Relaxed structures: I4/mcm AgAuF4(100) on P63mc ZnO(11-20)

1 cell of AgAuF4(100) on 2 of ZnO(11-20), with [010] along [1-100]; the film is strained by −0.4% and −3.7% in the plane and +3.9% along its normal. The learned potential PET-MAD placed the film on the substrate, for up to three pairs of terminations. DFT then relaxed up to 6 Å on each side of the interface, with the rest of the substrate held and the rest of the film rigid, and the same atoms of each slab alone.

The interface (16 Ag, 16 Au, 64 F, 56 O and 56 Zn atoms), relaxed in r2SCAN+rVV10:
208
Lattice="0 5.5981 0 -10.4037 0 0 0 0 60.48" pbc="T T F"
O -7.161 0.98 7.767
O -1.96 0.98 7.767
O -9.762 4.628 7.77
O -4.56 4.628 7.77
Zn -5.339 0.711 8.013
Zn -0.137 0.711 8.013
Zn -7.939 4.895 8.015
Zn -2.737 4.895 8.015
Zn -7.803 1.911 9.338
Zn -2.601 1.911 9.338
Zn -5.202 3.692 9.336
Zn 0 3.692 9.336
O -9.773 1.843 9.389
O -4.571 1.843 9.389
O -7.171 3.761 9.388
O -1.97 3.761 9.388
O -7.186 0.95 10.985
Zn -5.211 0.916 11.019
O -1.984 0.95 10.985
Zn -0.009 0.916 11.019
O -9.786 4.651 10.986
Zn -7.811 4.683 11.021
O -4.584 4.651 10.986
Zn -2.61 4.683 11.021
O -9.776 1.866 12.608
Zn -7.801 1.866 12.608
O -4.574 1.866 12.608
Zn -2.599 1.866 12.608
Zn -10.402 3.732 12.608
O -7.175 3.732 12.608
Zn -5.2 3.732 12.608
O -1.974 3.732 12.608
Zn -10.402 0.933 14.224
O -7.175 0.933 14.224
Zn -5.2 0.933 14.224
O -1.974 0.933 14.224
O -9.776 4.665 14.224
Zn -7.801 4.665 14.224
O -4.574 4.665 14.224
Zn -2.599 4.665 14.224
O -9.776 1.866 15.84
Zn -7.801 1.866 15.84
O -4.574 1.866 15.84
Zn -2.599 1.866 15.84
Zn -10.402 3.732 15.84
O -7.175 3.732 15.84
Zn -5.2 3.732 15.84
O -1.974 3.732 15.84
Zn -10.402 0.933 17.456
O -7.175 0.933 17.456
Zn -5.2 0.933 17.456
O -1.974 0.933 17.456
O -9.776 4.665 17.456
Zn -7.801 4.665 17.456
O -4.574 4.665 17.456
Zn -2.599 4.665 17.456
O -9.776 1.866 19.072
Zn -7.801 1.866 19.072
O -4.574 1.866 19.072
Zn -2.599 1.866 19.072
Zn -10.402 3.732 19.072
O -7.175 3.732 19.072
Zn -5.2 3.732 19.072
O -1.974 3.732 19.072
Zn -10.402 0.933 20.688
O -7.175 0.933 20.688
Zn -5.2 0.933 20.688
O -1.974 0.933 20.688
O -9.776 4.665 20.688
Zn -7.801 4.665 20.688
O -4.574 4.665 20.688
Zn -2.599 4.665 20.688
O -9.776 1.866 22.304
Zn -7.801 1.866 22.304
O -4.574 1.866 22.304
Zn -2.599 1.866 22.304
Zn -10.402 3.732 22.304
O -7.175 3.732 22.304
Zn -5.2 3.732 22.304
O -1.974 3.732 22.304
Zn -10.384 0.943 23.938
O -7.169 0.923 23.916
Zn -5.196 0.937 23.928
O -1.959 0.958 23.924
O -9.764 4.677 23.899
Zn -7.792 4.655 23.926
O -4.564 4.672 23.904
Zn -2.591 4.696 23.895
Zn -7.785 1.829 25.549
Zn -2.583 1.919 25.519
Zn -10.389 3.73 25.497
O -7.156 3.692 25.514
Zn -5.189 3.709 25.488
O -1.958 3.779 25.501
O -4.56 1.845 25.557
O -9.761 1.865 25.564
O -4.543 4.644 27.103
O -9.725 4.681 27.082
Zn -2.575 4.784 27.096
Zn -10.366 0.926 27.213
O -7.156 0.851 27.151
Zn -5.188 0.893 27.192
O -1.932 1.033 27.162
Zn -7.765 4.581 27.181
Zn -5.239 3.566 28.539
Zn -2.616 2.123 28.618
Zn -0.028 3.646 28.572
O -1.898 3.893 28.64
Zn -7.865 1.792 28.705
O -7.12 3.55 28.696
O -4.494 1.79 28.776
O -9.777 1.865 28.842
F -9.524 4.848 29.986
F -7.107 0.481 30.237
F -4.452 4.095 30.367
F -2.142 2.397 30.705
Ag -0.011 1.322 31.028
Ag -5.114 1.628 30.972
Au -7.918 4.424 31.044
Au -2.669 4.283 31.173
F -3.353 0.348 31.885
F -8.853 2.938 31.883
F -0.962 4.737 31.999
F -6.4 3.881 32.146
F -6.135 0.854 32.955
F -8.905 0.488 33.051
F -0.925 2.324 33.121
F -3.722 2.648 33.162
Au -7.601 1.579 34.021
Ag -10.161 4.248 33.972
Ag -5.04 4.462 33.967
Au -2.405 1.541 34.1
F -6.309 2.631 35.023
F -1.096 0.488 35.07
F -3.838 0.634 35.068
F -9.02 2.377 35.095
F -1.144 3.473 35.843
F -9 5.218 35.847
F -3.827 3.357 35.939
F -6.318 5.333 35.941
Ag -5.074 1.548 36.944
Ag -10.274 1.549 36.97
Au -7.67 4.343 36.956
Au -2.474 4.346 36.956
F -9.023 3.361 37.976
F -1.119 5.334 37.969
F -6.338 3.473 38.067
F -3.802 5.218 38.069
F -6.346 0.674 38.765
F -3.799 2.419 38.769
F -9.029 0.558 38.861
F -1.116 2.534 38.863
Au -7.676 1.547 39.878
Au -2.468 1.544 39.878
Ag -10.276 4.348 39.866
Ag -5.072 4.348 39.892
F -3.821 0.561 40.898
F -6.321 2.535 40.89
F -1.136 0.674 40.989
F -9.004 2.419 40.991
F -1.144 3.473 41.687
F -9 5.218 41.691
F -3.827 3.357 41.783
F -6.318 5.333 41.785
Ag -10.274 1.549 42.814
Ag -5.074 1.548 42.788
Au -7.67 4.343 42.799
Au -2.474 4.346 42.8
F -9.023 3.361 43.82
F -1.119 5.334 43.812
F -6.338 3.473 43.911
F -3.802 5.218 43.913
F -6.346 0.674 44.609
F -3.799 2.419 44.613
F -9.029 0.558 44.705
F -1.116 2.534 44.706
Au -7.676 1.547 45.721
Au -2.468 1.544 45.721
Ag -10.276 4.348 45.71
Ag -5.072 4.348 45.736
F -3.821 0.561 46.741
F -6.321 2.535 46.734
F -1.136 0.674 46.833
F -9.004 2.419 46.835
F -3.808 3.361 47.639
F -1.083 3.403 47.646
F -9.057 5.294 47.649
F -6.331 5.332 47.641
Ag -10.274 1.549 48.746
Ag -5.072 1.546 48.706
Au -2.46 4.322 48.664
Au -7.68 4.371 48.663
F -9.031 3.424 49.696
F -6.301 3.431 49.667
F -3.837 5.26 49.67
F -1.111 5.276 49.692
F -9.02 0.643 50.725
F -6.325 0.64 50.698
F -3.812 2.446 50.697
F -1.12 2.466 50.725
Ag -10.269 4.348 51.648
Ag -5.073 4.344 51.611
Au -2.468 1.425 51.672
Au -7.661 1.667 51.677
F -3.829 0.419 52.606
F -1.1 0.443 52.619
F -9.011 2.673 52.626
F -6.288 2.655 52.609

The strained slab of I4/mcm AgAuF4(100) alone (16 Ag, 16 Au and 64 F atoms), relaxed in r2SCAN+rVV10:
96
Lattice="0 5.5981 0 -10.4037 0 0 0 0 35.84" pbc="T T F"
F -3.851 3.175 6.694
F -1.144 3.194 6.679
F -9.039 5.496 6.68
F -6.332 5.49 6.691
Au -2.499 4.2 7.622
Au -7.692 4.477 7.622
Ag -10.298 1.542 7.673
Ag -5.097 1.537 7.699
F -9.048 3.441 8.567
F -6.349 3.442 8.588
F -3.848 5.225 8.59
F -1.15 5.247 8.567
F -9.058 0.606 9.582
F -6.336 0.62 9.603
F -3.863 2.457 9.603
F -1.142 2.474 9.582
Ag -10.302 4.34 10.531
Au -2.489 1.518 10.611
Au -7.71 1.562 10.61
Ag -5.099 4.338 10.568
F -3.838 0.552 11.629
F -1.111 0.596 11.627
F -9.086 2.485 11.627
F -6.359 2.526 11.627
F -1.172 3.466 12.424
F -9.029 5.21 12.428
F -3.855 3.35 12.52
F -6.346 5.325 12.521
Ag -5.102 1.541 13.525
Au -7.698 4.335 13.536
Au -2.502 4.339 13.536
Ag -10.303 1.541 13.55
F -1.147 5.327 14.549
F -9.051 3.353 14.556
F -6.366 3.465 14.648
F -3.831 5.21 14.65
F -6.374 0.666 15.346
F -3.827 2.411 15.35
F -9.057 0.551 15.442
F -1.144 2.526 15.443
Ag -10.304 4.34 16.447
Au -7.704 1.54 16.458
Au -2.496 1.536 16.458
Ag -5.101 4.34 16.472
F -3.849 0.554 17.478
F -6.349 2.528 17.471
F -1.164 0.666 17.57
F -9.032 2.411 17.572
F -1.172 3.466 18.268
F -9.029 5.21 18.271
F -3.855 3.35 18.364
F -6.346 5.325 18.365
Ag -10.303 1.541 19.394
Ag -5.102 1.541 19.369
Au -7.698 4.335 19.38
Au -2.502 4.339 19.38
F -9.051 3.353 20.4
F -1.147 5.327 20.393
F -6.366 3.465 20.492
F -3.831 5.21 20.494
F -6.374 0.666 21.19
F -3.827 2.411 21.193
F -9.057 0.551 21.286
F -1.144 2.526 21.287
Au -7.704 1.54 22.302
Au -2.496 1.536 22.302
Ag -10.304 4.34 22.291
Ag -5.101 4.34 22.316
F -3.849 0.554 23.322
F -6.349 2.528 23.315
F -1.164 0.666 23.414
F -9.032 2.411 23.416
F -3.836 3.353 24.219
F -1.111 3.395 24.227
F -9.085 5.287 24.23
F -6.359 5.324 24.222
Au -2.488 4.314 25.244
Au -7.709 4.363 25.244
Ag -10.303 1.542 25.326
Ag -5.1 1.539 25.287
F -6.329 3.424 26.247
F -9.059 3.417 26.277
F -3.865 5.252 26.25
F -1.139 5.268 26.273
F -9.048 0.636 27.305
F -6.354 0.633 27.278
F -3.84 2.438 27.278
F -1.148 2.458 27.305
Ag -10.298 4.34 28.229
Ag -5.101 4.337 28.192
Au -2.497 1.418 28.253
Au -7.69 1.66 28.257
F -3.857 0.411 29.186
F -1.128 0.435 29.2
F -6.316 2.648 29.189
F -9.039 2.665 29.206
